Relaxed surfaces of LaSbSr3Te3 (P4/mmm)

Miller indices refer to the conventional cell with roughly a = 6.6 Å, c = 6.6 Å. A slab's termination, or an adsorbate's site, needn't be the most stable one. Unless it was free, the lattice is the bulk crystal's, which may come from another functional.

A (100) slab (2 La, 2 Sb, 6 Sr and 6 Te atoms), relaxed in r2SCAN+rVV10 with the first 8 atoms held:
16
Lattice="6.5736 0 0 0 6.6488 0 0 0 25.6132" pbc="T T F"
La 0 0 11.144
Sb 3.287 0 11.144
Te 0 3.324 11.144
Sr 3.287 3.324 11.144
Te 0 0 14.469
Sr 3.287 0 14.469
Sr 0 3.324 14.469
Te 3.287 3.324 14.469
Te 3.287 3.324 7.657
Te 0 0 7.883
Sr 3.287 0 7.928
Sr 0 3.324 7.86
La 0 0 17.68
Sr 3.287 3.324 17.746
Te 0 3.324 17.803
Sb 3.287 0 17.86

A (110) slab (3 La, 3 Sb, 9 Sr and 9 Te atoms), relaxed in r2SCAN+rVV10:
24
Lattice="6.5736 0 0 0 9.4028 0 0 0 29.7442" pbc="T T F"
Te 0 6.95 7.857
Sr 3.287 6.994 8.069
Te 3.287 0.053 10.085
Sr 0 9.32 10.136
Sb 3.287 4.644 10.182
La 0 4.878 10.275
Te 0 2.336 12.467
Sr 3.287 2.342 12.486
Sr 3.287 7.079 12.516
Te 0 7.094 12.578
Sb 3.287 0.01 14.872
La 0 0.074 14.872
Sr 0 4.668 14.872
Te 3.287 4.703 14.872
Te 0 7.094 17.167
Sr 3.287 7.079 17.228
Te 0 2.336 17.277
Sr 3.287 2.342 17.258
La 0 4.878 19.47
Sb 3.287 4.644 19.562
Sr 0 9.32 19.608
Te 3.287 0.053 19.659
Sr 3.287 6.994 21.675
Te 0 6.95 21.887

A (001) slab (2 La, 2 Sb, 6 Sr and 6 Te atoms), relaxed in r2SCAN+rVV10 with the first 8 atoms held:
16
Lattice="6.6488 0 0 0 6.6488 0 0 0 25.5004" pbc="T T F"
La 0 0 11.107
Te 3.324 0 11.107
Te 0 3.324 11.107
Sr 3.324 3.324 11.107
Sb 0 0 14.394
Sr 3.324 0 14.394
Sr 0 3.324 14.394
Te 3.324 3.324 14.394
Sr 3.324 0 7.804
Sr 0 3.324 7.804
Te 3.324 3.324 7.776
Sb 0 0 8.012
La 0 0 17.42
Sr 3.324 3.324 17.585
Te 3.324 0 17.834
Te 0 3.324 17.834

A (210) slab (4 La, 4 Sb, 12 Sr and 12 Te atoms), relaxed in r2SCAN+rVV10 with the first 16 atoms held:
32
Lattice="6.5736 0 0 0 14.8672 0 0 0 29.0204" pbc="T T F"
Te 0 4.46 12.28
Sr 3.287 4.46 12.28
La 0 11.894 12.28
Sb 3.287 11.894 12.28
Sr 0 1.487 13.767
Te 3.287 1.487 13.767
Te 0 8.92 13.767
Sr 3.287 8.92 13.767
La 0 5.947 15.254
Sb 3.287 5.947 15.254
Te 0 13.38 15.254
Sr 3.287 13.38 15.254
Te 0 2.973 16.74
Sr 3.287 2.973 16.74
Sr 0 10.407 16.74
Te 3.287 10.407 16.74
Te 3.287 13.346 7.748
Sr 0 13.264 8.009
Te 0 10.355 9.372
Sr 3.287 10.432 9.397
Te 3.287 7.344 10.644
Sr 0 7.409 10.847
Sr 3.287 14.698 10.784
Te 0 14.82 10.821
La 0 0.008 18.083
Te 0 7.417 18.212
Sr 3.287 7.55 18.223
Sb 3.287 0.064 18.268
Sr 3.287 11.929 19.655
Te 0 12.006 19.68
La 0 9.088 20.895
Sb 3.287 8.992 21.178
